Relaxed structures: Ge0.875Sn0.125/Si0.875Ge0.03125Sn0.09375 on Ge0.9Sn0.1(110)

Each layer is strained to the substrate's lattice, and an alloy is one quasirandom cell.

Bulk Si0.875Ge0.03125Sn0.09375, strained in its (110) plane (1 Ge, 28 Si and 3 Sn atoms), relaxed in r2SCAN+rVV10:
32
Lattice="8.1162 0 0 0 11.478 0 0 0 7.7195" pbc="T T T"
Si 0.01 0.048 1.003
Si 4.041 0.013 0.984
Si 2.026 4.273 1.009
Si 6.101 4.297 0.986
Si 0.03 5.724 0.999
Si 2.028 10.113 0.991
Si 4.047 5.596 1.09
Si 6.081 10.212 1.09
Si 8.112 7.299 2.795
Si 4.037 1.445 2.872
Si 0.016 1.498 2.868
Si 2.032 2.799 2.871
Si 6.084 2.81 2.871
Si 4.056 7.161 2.883
Si 2.043 8.614 2.873
Si 6.064 8.635 2.867
Si 4.044 5.582 4.69
Si 6.069 10.161 4.695
Ge 0.009 0.038 4.783
Si 4.039 0.016 4.803
Si 2.129 4.162 4.786
Si 5.993 4.189 4.805
Sn 0.022 5.689 4.807
Si 2.03 10.065 4.803
Si 4.057 1.422 6.777
Si 8.114 1.469 6.778
Si 2.053 2.831 6.778
Si 6.062 2.832 6.777
Sn 3.947 7.088 6.751
Si 1.948 8.717 6.781
Sn 6.176 8.696 6.774
Si 0.13 7.199 6.871

A superlattice of the two layers (58 Ge, 56 Si and 14 Sn atoms), relaxed in r2SCAN:
128
Lattice="8.1162 0 0 0 11.478 0 0 0 31.7946" pbc="T T T"
Ge 4.045 0.029 1.016
Ge 0.004 0.082 1.04
Ge 2.018 4.22 0.988
Ge 6.113 4.259 0.969
Ge 0.023 5.723 1.01
Ge 2.01 10.072 0.994
Ge 6.095 10.171 1.112
Ge 4.055 5.604 1.162
Ge 2.024 8.537 2.941
Ge 4.075 1.48 2.996
Ge 2.022 2.789 2.955
Ge 6.094 2.904 3.029
Ge 8.078 7.169 3.005
Ge 6.089 8.668 3.038
Ge 8.099 1.463 3.071
Ge 4.092 7.175 3.072
Ge 8.035 5.731 4.981
Ge 6.066 10.163 5.004
Ge 8.053 0.097 5.109
Ge 4.124 0.153 5.057
Sn 2.046 4.273 5.065
Ge 6.061 4.303 5.087
Ge 4.125 5.824 5.136
Sn 2.056 10.057 5.074
Ge 4.085 1.449 7.181
Ge 8.087 1.442 7.191
Ge 2.026 2.816 7.237
Ge 6.087 2.908 7.17
Sn 0.055 7.103 7.166
Ge 4.023 7.112 7.223
Ge 2.128 8.619 7.245
Sn 6.01 8.74 7.168
Ge 0.002 0.02 9.228
Ge 4.063 0.038 9.235
Ge 2.041 4.261 9.24
Ge 6.073 4.282 9.225
Ge 4.062 5.703 9.238
Ge 2.048 10.065 9.225
Ge 8.111 5.635 9.292
Ge 6.079 10.154 9.308
Ge 4.067 1.462 11.225
Ge 8.104 1.466 11.228
Ge 2.041 2.793 11.175
Ge 6.067 2.882 11.241
Ge 4.086 7.185 11.226
Ge 8.084 7.182 11.2
Ge 2.029 8.551 11.174
Ge 6.083 8.659 11.23
Ge 8.033 5.735 13.169
Ge 6.074 10.164 13.191
Ge 4.121 0.144 13.284
Ge 8.053 0.12 13.29
Sn 2.036 4.262 13.294
Ge 6.064 4.294 13.289
Ge 4.121 5.812 13.283
Sn 2.044 10.055 13.315
Ge 4.089 1.449 15.407
Ge 8.08 1.426 15.401
Ge 6.092 2.937 15.401
Sn 0.045 7.072 15.373
Ge 4.027 7.091 15.384
Sn 6.013 8.749 15.363
Ge 2.018 2.828 15.488
Ge 2.119 8.609 15.486
Si 4.051 5.682 17.345
Si 4.056 0.004 17.375
Si 2.044 4.297 17.428
Si 6.068 4.316 17.409
Si 2.063 10.094 17.39
Si 0.006 11.45 17.363
Si 0.001 5.608 17.462
Si 6.063 10.186 17.454
Si 0.019 1.485 19.193
Si 2.051 2.787 19.247
Si 6.061 2.779 19.238
Si 4.051 7.167 19.211
Si 0 7.292 19.153
Si 6.062 8.611 19.222
Si 4.034 1.426 19.255
Si 2.048 8.607 19.257
Si 4.042 5.559 21.011
Si 6.075 10.151 21.042
Ge 0.011 0.038 21.129
Si 2.126 4.148 21.154
Si 5.995 4.173 21.159
Sn 0.022 5.68 21.168
Si 2.025 10.054 21.176
Si 4.037 11.47 21.171
Si 4.058 1.408 23.135
Si 8.113 1.461 23.13
Si 2.054 2.819 23.14
Si 6.061 2.822 23.133
Sn 3.95 7.075 23.08
Si 1.946 8.702 23.142
Sn 6.18 8.683 23.122
Si 0.131 7.185 23.236
Si 0.009 0.033 25.072
Si 4.042 0 25.058
Si 2.027 4.262 25.079
Si 6.099 4.286 25.056
Si 0.029 5.708 25.078
Si 2.028 10.1 25.064
Si 4.047 5.588 25.154
Si 6.08 10.198 25.161
Si 4.038 1.435 26.939
Si 0.015 1.488 26.935
Si 2.033 2.786 26.931
Si 6.083 2.8 26.937
Si 8.112 7.284 26.872
Si 2.042 8.599 26.937
Si 6.066 8.621 26.938
Si 4.056 7.151 26.956
Ge 0.009 0.021 28.847
Si 2.131 4.155 28.834
Si 4.042 5.569 28.77
Si 2.032 10.058 28.849
Si 6.068 10.151 28.762
Si 5.99 4.181 28.867
Sn 0.022 5.672 28.886
Si 4.038 11.474 28.859
Si 4.054 1.409 30.813
Si 0.002 1.476 30.82
Si 2.06 2.799 30.791
Si 6.058 2.789 30.805
Sn 3.939 7.085 30.835
Si 1.949 8.704 30.804
Sn 6.172 8.666 30.826
Si 0.137 7.215 30.926
